Relaxed surfaces of CsTi3O6 (C2/m)

Miller indices refer to the conventional cell with roughly a = 4.9 Å, b = 17.0 Å, c = 7.1 Å, beta = 95.2°. A slab's termination, or an adsorbate's site, needn't be the most stable one. Unless it was free, the lattice is the bulk crystal's, which may come from another functional.

A (010) slab (4 Cs, 24 O and 12 Ti atoms, net moment 3.7 μB), relaxed in PBEsol:
40
Lattice="4.8478 0 0 -0.6105 7.0646 0 0 0 33.2503" pbc="T T F"
Cs 1.181 4.735 8.545
O 0.591 2.427 10.263
O 3.607 4.739 10.261
O 1.776 7.057 10.26
Ti 1.484 1.207 11.326
Ti 4.488 3.541 11.421
Ti 2.732 5.945 11.409
O 4.841 0.045 11.912
O 2.983 2.369 11.915
O 1.187 4.742 11.907
O 2.407 0.034 12.903
O 0.572 2.376 12.906
O 3.608 4.749 12.916
Ti 3.902 1.208 13.446
Ti 2.082 3.56 13.411
Ti 0.299 5.921 13.429
O 4.825 0.027 14.553
O 3.027 2.415 14.564
O 1.161 4.716 14.564
Cs 0.844 1.983 16.643
Cs 3.393 5.082 16.607
O 3.077 2.349 18.686
O 1.21 4.65 18.686
O -0.587 7.037 18.698
Ti 3.938 1.144 19.821
Ti 2.155 3.505 19.84
Ti 0.335 5.857 19.805
O 0.63 2.315 20.334
O 3.665 4.688 20.344
O 1.831 7.031 20.347
O 3.05 2.322 21.343
O 1.254 4.695 21.336
O -0.603 7.019 21.339
Ti 1.506 1.12 21.841
Ti -0.25 3.523 21.83
Ti 2.754 5.858 21.924
O 2.461 0.008 22.991
O 0.63 2.326 22.989
O 3.646 4.638 22.987
Cs 3.056 2.329 24.705

A (15-2) slab (10 Cs, 60 O and 30 Ti atoms, net moment 1.1 μB), relaxed in PBEsol:
100
Lattice="11.4135 0 0 -1.9574 11.3409 0 0 0 25.9727" pbc="T T F"
Cs 10.78 3.444 8.169
O 6.072 2.995 8.287
O 5.447 6.754 8.28
O 4.797 10.568 8.287
O 7.253 9.004 8.409
O 8.557 1.572 8.515
O 7.963 5.163 8.498
O 4.7 0.81 8.642
O 4.051 4.591 8.635
O 3.419 8.366 8.614
Ti 6.912 1.196 8.676
Ti 6.289 4.975 8.679
Cs 9.707 7.563 8.665
Ti 5.612 8.727 8.67
Ti 4.148 2.666 8.802
Ti 3.498 6.435 8.79
Ti 2.863 10.218 8.795
O 2.282 2.384 8.867
O 1.638 6.112 8.86
O 1.017 9.868 8.866
Cs 7.82 11.004 10.42
O 6.669 1.116 10.526
O 6.007 4.925 10.519
O 5.365 8.74 10.523
Ti 1.981 2.28 10.673
O 4.155 2.66 10.747
Ti 1.338 6.07 10.672
O 3.511 6.443 10.73
Ti 3.547 8.396 10.75
Ti 0.682 9.855 10.658
O 2.86 10.227 10.742
Ti 4.849 0.839 10.766
Ti 4.193 4.61 10.766
O 2.719 0.468 10.981
O 0.199 2.035 11.015
O 2.078 4.253 10.99
O -0.434 5.748 11.011
O 1.43 8.034 10.99
O -1.08 9.52 11.02
Cs 8.473 3.441 11.177
O 4.681 0.797 12.74
Cs 6.532 6.928 12.684
O 2.206 2.326 12.759
O 4.028 4.628 12.756
O 1.544 6.12 12.772
O 3.408 8.347 12.755
O 0.899 9.89 12.757
Ti 0.042 1.961 12.917
Ti -0.611 5.764 12.895
Ti -1.286 9.501 12.905
Ti 2.955 0.494 13.077
Ti 2.301 4.297 13.056
Ti 1.672 8.098 13.068
O 0.799 0.138 13.201
O 9.728 1.63 13.217
O 0.138 3.932 13.214
O 9.076 5.461 13.233
O -0.513 7.709 13.216
O 8.391 9.252 13.218
Cs 5.268 10.671 13.288
Cs 5.284 2.817 14.796
O 2.777 0.51 14.962
O 0.265 2.005 14.983
O 2.145 4.223 14.957
O -0.376 5.79 14.992
O 1.466 8.079 14.953
O -1.044 9.565 14.982
Ti 9.564 1.648 15.207
O 9.601 3.598 15.226
Ti 8.908 5.419 15.207
O 8.939 7.372 15.231
Ti 8.252 9.203 15.223
O 8.288 11.156 15.242
Ti 1.005 0.188 15.3
Ti 0.363 3.978 15.3
Ti -0.296 7.744 15.315
O 7.088 5.142 15.447
O 6.434 8.859 15.45
O 7.75 1.333 15.454
Cs 3.979 6.595 15.553
O 0.706 0.146 17.113
O 0.062 3.874 17.106
O -0.631 7.73 17.107
Ti 9.609 3.592 17.171
Ti 8.936 7.38 17.177
Ti 8.301 11.164 17.182
Ti 7.468 1.283 17.293
O 9.706 1.667 17.338
Ti 6.845 5.061 17.297
O 9.057 5.448 17.331
Ti 6.188 8.872 17.303
Cs 2.092 10.036 17.307
O 8.38 9.233 17.359
O 5.793 1.095 17.475
O 5.2 4.686 17.457
O 4.546 8.595 17.564
O 7.685 3.263 17.686
O 7.002 7.031 17.685
O 6.352 10.845 17.693
Cs 2.977 2.814 17.804

A (131) slab (8 Cs, 48 O and 24 Ti atoms, net moment 1.2 μB), relaxed in PBEsol:
80
Lattice="8.9275 0 0 4.4458 10.2109 0 0 0 28.0414" pbc="T T F"
O 4.445 1.64 8.34
O 1.505 1.741 8.255
O 7.38 1.684 8.291
O 4.348 9.473 9.031
O 7.32 9.503 8.966
O 10.324 9.481 9.001
Ti 2.939 2.743 9.101
Ti 8.915 2.748 9.075
Ti 5.925 2.783 9.127
Cs 6.296 6.727 9.23
Cs 11.274 6.709 9.165
O 4.414 3.969 9.279
O 7.382 3.951 9.348
Ti 4.317 0.155 9.519
Ti 7.32 0.242 9.54
O 10.396 3.899 9.525
Ti 1.31 0.284 9.594
O 2.952 1.524 10.531
O 5.958 1.586 10.562
O 8.871 1.613 10.554
O 5.969 9.649 11.416
O 8.896 9.69 11.418
O 11.868 9.699 11.426
O 4.427 7.243 11.903
O 7.413 7.214 11.966
O 10.396 7.213 11.956
Ti 8.987 0.614 12.241
Ti 6.018 0.695 12.329
Cs 3.404 4.336 12.336
Cs 8.388 4.335 12.313
Ti 3.013 0.66 12.354
Ti 5.908 8.124 12.645
Ti 8.911 8.114 12.608
Ti 11.889 8.145 12.655
O 1.5 1.571 12.96
O 4.465 1.565 13.018
O 7.443 1.529 13.066
O 4.43 9.297 13.589
O 7.406 9.322 13.567
O 10.373 9.321 13.569
O 5.931 7.374 14.474
O 8.907 7.399 14.452
O 11.892 7.376 14.472
O 4.427 4.92 15.023
O 10.376 4.956 14.976
O 7.392 4.915 15.082
Ti 4.426 8.582 15.434
Ti 7.429 8.573 15.396
Ti 10.376 8.552 15.386
Cs 5.487 2.149 15.705
Cs 9.431 2.151 15.729
Ti 2.874 5.79 15.712
Ti 5.879 5.826 15.687
Ti 8.832 5.872 15.801
O 5.924 9.483 16.075
O 8.91 9.453 16.138
O 11.869 9.483 16.086
O 4.442 7.007 16.624
O 7.368 7.047 16.625
O 10.397 6.997 16.616
O 2.934 4.899 17.48
O 8.948 4.873 17.487
O 5.939 4.961 17.51
Ti 7.582 6.202 18.448
O 7.423 2.587 18.516
Ti 10.499 6.244 18.501
Ti 4.575 6.33 18.523
O 1.51 2.534 18.693
O 4.477 2.516 18.763
Cs 7.042 9.97 18.812
Ti 2.967 3.703 18.915
Ti 5.953 3.743 18.941
Cs 10.991 9.988 18.877
Ti 8.904 3.737 18.966
O 8.989 7.223 19.011
O 11.941 7.216 19.04
O 6.018 7.194 19.076
O 4.447 4.845 19.702
O 7.387 4.744 19.786
O 10.439 4.801 19.75

A (111) slab (6 Cs, 36 O and 18 Ti atoms, net moment 5.5 μB), relaxed in PBEsol:
60
Lattice="8.7765 0 0 -1.5074 8.7993 0 0 0 27.5353" pbc="T T F"
Cs 0.893 0.145 8.33
O 4.49 0.748 9.026
O 4.062 3.707 8.951
O 3.469 6.651 9.026
O 6.972 1.164 9.214
O 5.948 7.081 9.175
Ti 5.588 2.479 9.398
Ti 5.065 5.383 9.38
Ti 4.519 8.32 9.403
O 6.472 4.135 9.519
O 2.264 1.889 10.418
O 1.755 4.826 10.523
O 1.254 7.778 10.493
Ti 3.59 0.642 10.716
Ti 3.124 3.557 10.654
Ti 2.555 6.462 10.678
O 4.841 2.334 11.139
O 4.361 5.285 11.127
O 3.903 8.212 11.143
Cs 7.669 6.34 11.749
Cs -0.415 2.557 11.757
O 3.641 0.615 12.704
O 3.125 3.54 12.687
O 2.632 6.506 12.686
Ti 4.262 5.258 13.121
Ti 3.811 8.188 13.145
Ti 4.812 2.34 13.158
O 6.133 1.059 13.419
O 5.63 3.988 13.391
O 5.122 6.895 13.466
O 1.305 1.719 14.116
O 0.809 4.682 14.069
O 0.3 7.589 14.145
Ti 2.626 0.438 14.377
Ti 2.119 3.389 14.39
Ti 1.668 6.319 14.414
O 3.797 2.163 14.831
O 3.299 5.071 14.849
O 2.805 8.037 14.848
Cs 7.852 0.221 15.778
Cs 7.038 5.237 15.787
O 2.597 0.443 16.396
O 2.027 3.365 16.392
O 1.569 6.292 16.408
Ti 3.848 2.135 16.819
Ti 3.376 5.115 16.858
Ti 2.807 8.02 16.881
O 4.676 3.799 17.043
O 4.175 6.751 17.012
O 5.173 0.889 17.118
O -0.542 7.442 18.017
Ti 1.849 0.299 18.137
Ti 1.411 3.257 18.132
Ti 0.865 6.194 18.156
O 0.465 1.614 18.321
O -0.018 4.496 18.36
O 2.948 2.029 18.509
O 2.461 4.926 18.51
O 1.868 7.87 18.584
Cs 6.545 2.632 19.206

A (111) slab (6 Cs, 36 O and 18 Ti atoms, net moment 5.8 μB), relaxed in PBEsol:
60
Lattice="8.7765 0 0 -1.5074 8.7993 0 0 0 26.754" pbc="T T F"
O 2.736 5.009 8.024
O 2.17 7.924 8.117
O 3.139 2.06 8.171
Ti 4.449 0.775 8.591
Ti 3.957 3.691 8.591
Ti 3.445 6.65 8.604
O 5.569 2.492 8.786
O 4.57 8.316 8.828
O 5.092 5.41 8.85
Cs 0.17 4.162 9.286
Cs -0.525 8.766 9.56
O 4.391 0.76 10.483
O 3.86 3.699 10.464
O 3.339 6.603 10.458
Ti 5.629 2.465 10.718
Ti 5.172 5.41 10.736
Ti 4.649 8.378 10.746
O 7.02 1.212 10.96
O 5.958 7.068 11.041
O 6.476 4.134 11.067
O 2.165 1.881 11.955
O 1.634 4.801 11.99
O 1.15 7.757 11.966
Ti 2.477 6.454 12.248
Ti 3.479 0.6 12.281
Ti 2.999 3.536 12.257
O 4.714 2.315 12.53
O 4.197 5.261 12.521
O 3.701 8.183 12.515
Cs 8.345 2.49 13.359
Cs -1.076 6.309 13.395
O 3.568 0.616 14.239
O 3.072 3.538 14.233
O 2.555 6.484 14.224
Ti 4.792 2.345 14.506
Ti 4.27 5.263 14.497
Ti 3.791 8.199 14.473
O 6.119 1.043 14.788
O 5.635 3.999 14.764
O 5.104 6.918 14.799
O 1.311 1.731 15.713
O 0.793 4.665 15.687
O 0.249 7.587 15.794
Ti 2.62 0.421 16.008
Ti 2.097 3.389 16.018
Ti 1.64 6.334 16.036
O 3.93 2.196 16.296
O 3.409 5.101 16.29
O 2.878 8.039 16.271
Cs 7.794 0.033 17.194
Cs 7.099 4.637 17.468
O 2.699 0.483 17.926
O 2.177 3.39 17.904
O 1.701 6.307 17.968
Ti 3.824 2.15 18.15
Ti 3.313 5.108 18.163
Ti 2.82 8.024 18.163
O 5.099 0.875 18.637
O 4.131 6.739 18.583
O 4.533 3.79 18.73

A (221) slab (10 Cs, 60 O and 30 Ti atoms), relaxed in PBEsol:
100
Lattice="8.7765 0 0 -1.676 15.2857 0 0 0 28.0146" pbc="T T F"
Cs 0.974 1.124 8.405
O 5.688 14.705 8.505
O 5.011 6.597 8.585
O 2.305 9.063 8.577
Ti 3.828 8 8.894
O 4.747 1.487 9.157
O 1.65 11.885 9.311
Ti 6.313 0.373 9.464
O 4.668 9.561 9.453
Ti 2.863 10.542 9.587
Cs -0.058 7.082 9.734
Cs 6.864 12.168 9.731
O 7.182 1.929 9.928
O 4.037 4.228 9.909
O 1.278 14.75 9.993
Ti 5.604 3.03 10.066
O 6.541 4.697 10.21
Ti 5.114 5.827 10.269
O 3.989 12.061 10.265
Ti 2.419 13.299 10.302
O 3.248 7.172 10.477
Ti 3.682 0.971 10.823
O 2.364 2.212 10.822
O 3.804 14.835 10.933
O 5.909 7.369 11.172
Ti 4.596 8.609 11.3
O 2.758 9.981 11.35
Ti 3.019 3.88 11.554
O 1.689 5.057 11.643
O 4.974 2.436 11.671
O 5.396 10.288 12.027
Ti 4.09 11.469 12.14
O 2.165 12.807 12.082
O 4.243 5.364 12.205
Ti 2.659 6.707 12.259
O 1.219 7.881 12.352
Cs 8.403 2.522 12.579
O 3.567 0.333 12.704
O 4.841 12.999 12.849
Ti 3.485 14.255 12.811
O 3.777 8.206 13.077
Ti 1.885 9.47 13.121
O 0.616 10.705 13.226
O 3.064 3.203 13.377
Cs 7.683 6.201 13.449
O 6.045 0.576 13.545
Ti 4.782 1.834 13.565
O 3.151 10.963 13.792
Ti 1.481 12.364 13.85
O 0.154 13.578 13.905
O 5.607 3.486 14.11
Ti 4.28 4.7 14.165
O 2.611 6.101 14.223
Ti 0.98 15.229 14.45
O 1.392 1.202 14.47
Cs 6.856 10.863 14.565
O 2.697 13.861 14.637
O 5.146 6.358 14.789
Ti 3.876 7.594 14.893
O 1.984 8.857 14.937
Ti 2.277 2.809 15.203
O 0.92 4.065 15.166
O 3.871 1.445 15.311
Cs 6.135 14.542 15.436
O 4.542 9.182 15.662
Ti 3.103 10.357 15.755
O 1.519 11.699 15.81
O 3.596 4.257 15.933
Ti 1.671 5.594 15.874
O 0.365 6.776 15.988
O 0.788 14.628 16.343
O 4.072 12.006 16.371
Ti 2.742 13.184 16.461
O 3.004 7.083 16.664
Ti 1.165 8.455 16.714
O -0.148 9.694 16.842
O 1.957 2.229 17.082
Ti 3.756 0.807 17.192
O 3.398 14.851 17.193
O 2.513 9.892 17.537
Ti 3.343 3.765 17.712
Ti 0.648 11.237 17.745
O 1.773 5.002 17.75
O -0.78 12.367 17.804
Ti 0.158 14.034 17.949
O 4.483 2.314 18.022
O 1.724 12.835 18.105
O -1.42 15.135 18.087
Cs 7.674 4.896 18.284
Cs 5.82 9.982 18.281
Ti 2.898 6.521 18.427
Ti 1.125 1.405 18.551
O 1.094 7.503 18.561
O 4.111 5.178 18.704
O 2.691 0.291 18.857
Ti 1.933 9.063 19.121
O 3.457 8 19.437
O 0.751 10.467 19.429
O 0.074 2.359 19.51
Cs 6.463 0.654 19.61

A (13-1) slab (8 Cs, 48 O and 24 Ti atoms, net moment 3.3 μB), relaxed in PBEsol with the first 32 atoms held:
80
Lattice="8.2379 0 0 -3.7403 10.4899 0 0 0 29.9837" pbc="T T F"
Ti 3.968 5.436 12.439
Cs 0.89 1.409 12.529
O -1.375 9.241 12.656
O 3.379 3.721 12.871
Cs 4.854 1.062 12.998
Ti -1.964 7.525 13.087
O 5.744 5.465 13.305
O -0.173 6.67 13.338
Ti -0.717 4.629 13.531
O 2.133 8.423 13.762
O 6.991 2.9 13.994
Ti 1.625 6.668 14.194
O 1.074 4.64 14.422
O 3.424 5.85 14.448
Ti 2.872 3.822 14.675
O -2.494 7.59 14.876
O 2.365 2.067 15.108
Ti 5.214 5.861 15.338
O 4.67 3.82 15.532
O -1.247 5.025 15.564
Ti 6.461 2.965 15.782
Cs -0.357 9.428 15.872
O 1.118 6.769 15.999
O 5.873 1.249 16.214
Cs 3.607 9.081 16.341
Ti 0.53 5.054 16.43
O 0 2.994 16.648
O 2.321 4.199 16.681
Ti 1.777 2.158 16.874
O 4.626 5.951 17.105
O 1.247 0.429 17.337
Ti 4.119 4.197 17.537
O 4.005 1.853 8.088
O -0.22 9.072 8.791
Ti 4.193 0.369 8.913
O 2.172 10.121 8.931
Cs 6.355 3.603 9.141
Ti 1.369 8.122 9.417
O 0.885 6.356 9.548
Cs 2.174 3.494 9.583
O -0.157 1.356 9.72
O 3.223 7.933 9.814
Ti 3.832 10.223 9.887
O -2.756 9.2 10.05
Ti 4.865 7.332 10.539
O 3.394 0.502 10.586
O 4.495 5.48 10.651
Ti -0.977 9.204 10.759
O -1.435 7.136 10.999
O 0.812 8.408 11.231
Ti 0.288 6.305 11.349
O 3.226 10.073 11.614
O -0.2 4.562 11.725
Ti 2.697 8.289 11.889
O 2.15 6.277 12.141
O 4.446 7.52 12.439
O 3.605 2.125 17.554
O 5.928 3.386 17.831
Ti 5.369 1.368 18.106
O 0.051 5.068 18.246
O 1.14 10.079 18.315
O 7.265 1.26 18.747
Ti -0.454 3.356 18.652
O 1.26 2.51 18.976
Ti 0.809 0.404 19.18
O 3.575 4.145 19.307
O 4.587 9.187 19.298
Ti 3.192 2.309 19.445
O 2.578 0.434 19.907
Cs -2.273 6.477 19.893
Ti 0.472 9.866 20.017
O 4.843 1.747 20.146
O 0.017 8.253 20.216
O -1.052 3.285 20.425
Ti 6.679 1.526 20.554
Cs 1.747 6.033 20.796
Ti 3.807 9.277 20.989
O 2.103 10.041 21.025
O 0.038 0.548 21.138
O 4.047 7.8 21.784

A (132) slab (10 Cs, 60 O and 30 Ti atoms, net moment 1.8 μB), relaxed in PBEsol:
100
Lattice="11.1368 0 0 4.4076 10.5281 0 0 0 28.5973" pbc="T T F"
O 13.277 7.533 8.067
O 6.996 7.62 8.332
O 9.392 0.572 8.516
O 5.973 4.362 8.563
Cs 9.923 7.667 8.639
Ti 13.63 9.258 8.679
O 3.198 4.866 9.002
Ti 6.494 6.17 9.064
Ti 3.277 6.648 9.258
O 6.923 1.667 9.457
O 3.954 8.59 9.577
Ti 7.362 3.598 9.722
Cs 12.121 3.107 9.849
O 7.993 5.406 9.811
O 4.202 2.228 9.941
Ti 4.592 4.009 10.014
Ti 8.667 1.108 10.123
O 12.381 9.448 10.059
O 9.088 2.861 10.217
O 5.098 6.197 10.36
Cs 6.593 9.693 10.671
O 9.681 10.066 10.69
Ti 5.577 1.275 10.792
O 13.615 6.895 11.011
O 6.293 3.584 11.198
O 9.978 0.316 11.299
Ti 14.065 9.057 11.279
O 10.918 7.501 11.509
O 3.629 4.375 11.719
Ti 11.262 9.312 11.681
O 7.248 0.817 11.895
Ti 4.209 6.476 12.105
O 11.991 4.858 12.32
O 4.448 8.229 12.271
Ti 12.292 6.625 12.449
O 4.872 1.715 12.613
Cs 8.738 5.578 12.587
O 12.885 8.771 12.846
Ti 5.281 3.805 12.852
O 2.123 2.28 12.991
O 5.572 5.596 13.116
Ti 2.427 4.078 13.222
Cs 10.204 2.154 13.54
O 10.389 9.59 13.494
O 2.836 6.145 13.554
Ti 6.542 1.212 13.748
O 6.816 2.966 13.85
O 7.585 10.152 13.908
Ti 3.456 1.426 14.045
O 11.527 7.006 14.21
O 4.018 3.522 14.387
Ti 12.088 9.102 14.552
O 7.96 0.376 14.689
O 8.728 7.562 14.748
Ti 9.002 9.316 14.849
O 12.708 4.383 15.043
O 5.155 0.938 15.103
Cs 5.341 8.374 15.057
Ti 13.117 6.45 15.375
O 9.973 4.932 15.482
O 13.421 8.248 15.607
Ti 10.263 6.723 15.745
O 2.659 1.757 15.751
Cs 6.806 4.951 16.011
O 10.672 8.813 15.984
Ti 3.252 3.903 16.149
O 11.097 2.299 16.326
O 3.553 5.67 16.278
Ti 11.336 4.052 16.493
O 8.297 9.711 16.702
Ti 4.282 1.216 16.917
O 11.915 6.153 16.878
O 4.626 3.027 17.088
Ti 1.479 1.471 17.318
O 5.566 10.212 17.298
O 9.251 6.944 17.399
O 1.93 3.633 17.587
Ti 9.967 9.253 17.805
O 5.863 0.462 17.907
Cs 8.951 0.835 17.926
O 10.446 4.331 18.238
O 6.456 7.667 18.38
O 3.163 1.08 18.538
Ti 6.878 9.42 18.474
Ti 10.952 6.519 18.583
Cs 3.423 7.421 18.749
O 11.342 8.3 18.656
O 7.551 5.122 18.786
Ti 8.182 6.93 18.875
O 11.59 1.938 19.02
O 8.621 8.861 19.14
Ti 12.267 3.88 19.339
Ti 9.05 4.358 19.533
O 12.346 5.662 19.596
Ti 1.915 1.27 19.918
Cs 5.622 2.861 19.958
O 9.571 6.166 20.034
O 6.153 9.956 20.081
O 8.549 2.908 20.266
O 2.267 2.995 20.53
